Relaxed surfaces of Be2CdS3 (Cmc21)

Miller indices refer to the conventional cell with roughly a = 11.0 Å, b = 6.4 Å, c = 6.0 Å. A slab's termination, or an adsorbate's site, needn't be the most stable one. Unless it was free, the lattice is the bulk crystal's, which may come from another functional.

A (110) slab (8 Be, 4 Cd and 12 S atoms), relaxed in r2SCAN:
24
Lattice="5.948 0 0 0 6.3577 0 0 0 23.593" pbc="T T F"
S 0.902 6.192 7.141
S 3.389 3.784 7.339
Cd 5.819 4.015 7.601
Be 2.764 5.676 7.676
S 3.863 0.682 8.75
Be 0.072 0.55 8.912
Be 3 2.624 9.041
S 0.877 2.468 9.313
S 0.529 5.66 10.608
Cd 3.069 5.799 10.84
S 3.857 3.391 10.862
Be 0.041 3.604 10.901
Be 3.015 2.754 12.692
S 0.883 2.967 12.731
Cd 0.095 0.559 12.753
S 3.503 0.698 12.985
S 3.851 3.889 14.28
Be 0.026 3.734 14.552
Be 3.046 5.807 14.681
S 0.889 5.676 14.843
Be 5.738 0.681 15.917
Cd 2.845 2.342 15.992
S 0.416 2.574 16.254
S 3.876 0.166 16.452

A (100) slab (8 Be, 4 Cd and 12 S atoms), relaxed in r2SCAN:
24
Lattice="5.948 0 0 0 6.3608 0 0 0 24.1179" pbc="T T F"
S 0.904 2.258 7.142
S 3.878 4.103 7.142
Be 2.786 2.55 7.782
Be 5.76 3.811 7.782
Cd 0.083 1.132 9.225
Cd 3.057 5.229 9.225
S 3.488 1.373 9.321
S 0.514 4.988 9.321
Be 2.994 2.174 11.24
Be 0.02 4.187 11.24
S 0.863 2.249 11.397
S 3.837 4.112 11.397
S 3.837 0.931 12.721
S 0.863 5.429 12.721
Be 0.02 1.007 12.878
Be 2.994 5.354 12.878
S 0.514 1.808 14.797
S 3.488 4.553 14.797
Cd 3.057 2.048 14.893
Cd 0.083 4.312 14.893
Be 5.76 0.631 16.336
Be 2.786 5.73 16.336
S 3.878 0.923 16.976
S 0.904 5.438 16.976

A (010) slab (16 Be, 8 Cd and 24 S atoms), relaxed in r2SCAN:
48
Lattice="5.948 0 0 0 11.0102 0 0 0 25.2677" pbc="T T F"
S 3.835 2.138 7.124
S 3.835 8.873 7.124
S 3.349 5.505 7.503
Be 5.663 1.855 7.79
Cd 5.753 5.505 7.787
Be 5.663 9.155 7.79
S 0.52 0 8.103
Cd 3.077 0 8.166
Be 3.059 3.618 8.374
Be 3.059 7.393 8.374
S 0.876 3.374 8.533
S 0.876 7.636 8.533
S 3.858 3.401 10.367
S 3.858 7.609 10.367
Be 0.028 3.595 10.493
Be 0.028 7.415 10.493
Cd 0.069 0 10.663
S 3.486 0 10.767
S 0.52 5.505 11.267
Cd 3.051 5.505 11.487
Be 3.028 1.895 11.597
Be 3.028 9.115 11.597
S 0.898 2.119 11.732
S 0.898 8.891 11.732
S 3.872 2.119 13.536
S 3.872 8.891 13.536
Be 0.054 1.895 13.671
Be 0.054 9.115 13.671
Cd 0.077 5.505 13.781
S 3.494 5.505 14.001
S 0.512 0 14.501
Cd 3.043 0 14.605
Be 3.002 3.595 14.774
Be 3.002 7.415 14.774
S 0.884 3.401 14.9
S 0.884 7.609 14.9
S 3.85 3.374 16.734
S 3.85 7.636 16.734
Be 0.085 3.618 16.893
Be 0.085 7.393 16.893
Cd 0.103 0 17.102
S 3.494 0 17.165
Be 2.689 1.855 17.478
Cd 2.779 5.505 17.481
Be 2.689 9.155 17.478
S 0.375 5.505 17.765
S 0.861 2.138 18.144
S 0.861 8.873 18.144

A (310) slab (16 Be, 8 Cd and 24 S atoms), relaxed in r2SCAN:
48
Lattice="5.948 0 0 0 11.0154 0 0 0 25.3206" pbc="T T F"
S 0.358 4.288 7.074
S 0.851 8.529 7.142
S 0.862 0.9 7.607
Cd 2.702 4.48 7.681
Be 2.692 8.439 7.821
Be 2.802 0.832 7.961
S 3.845 10.105 8.107
Cd 0.083 6.467 8.321
Be 0.101 10.092 8.287
Be 0.079 2.678 8.378
S 3.854 2.467 8.597
S 3.492 6.705 8.569
S 0.887 3.02 10.36
S 0.518 9.837 10.391
Be 3.002 2.832 10.538
Be 2.995 6.433 10.644
Cd 3.045 10.036 10.582
S 0.874 6.413 10.808
S 3.862 4.609 11.281
Be 0.05 4.592 11.484
Cd 0.093 0.988 11.628
Be 0.047 8.184 11.614
S 3.507 1.196 11.778
S 3.865 7.989 11.781
S 0.533 4.314 13.542
S 0.891 8.535 13.54
Cd 3.067 4.522 13.692
Be 3.021 8.341 13.707
Be 3.024 0.917 13.837
S 0.888 0.9 14.04
S 3.848 10.111 14.512
Cd 0.071 6.489 14.738
Be 0.021 10.092 14.677
Be 0.028 2.677 14.783
S 3.492 6.688 14.929
S 3.861 2.489 14.961
S 0.88 3.043 16.724
S 0.518 9.82 16.751
Be 3.053 2.831 16.943
Be 3.075 6.433 17.034
Cd 3.057 10.058 17
S 0.871 6.42 17.214
Be 5.776 4.677 17.359
Be 5.666 8.086 17.5
Cd 5.676 1.03 17.64
S 3.836 4.609 17.714
S 3.332 1.222 18.246
S 3.825 7.996 18.179
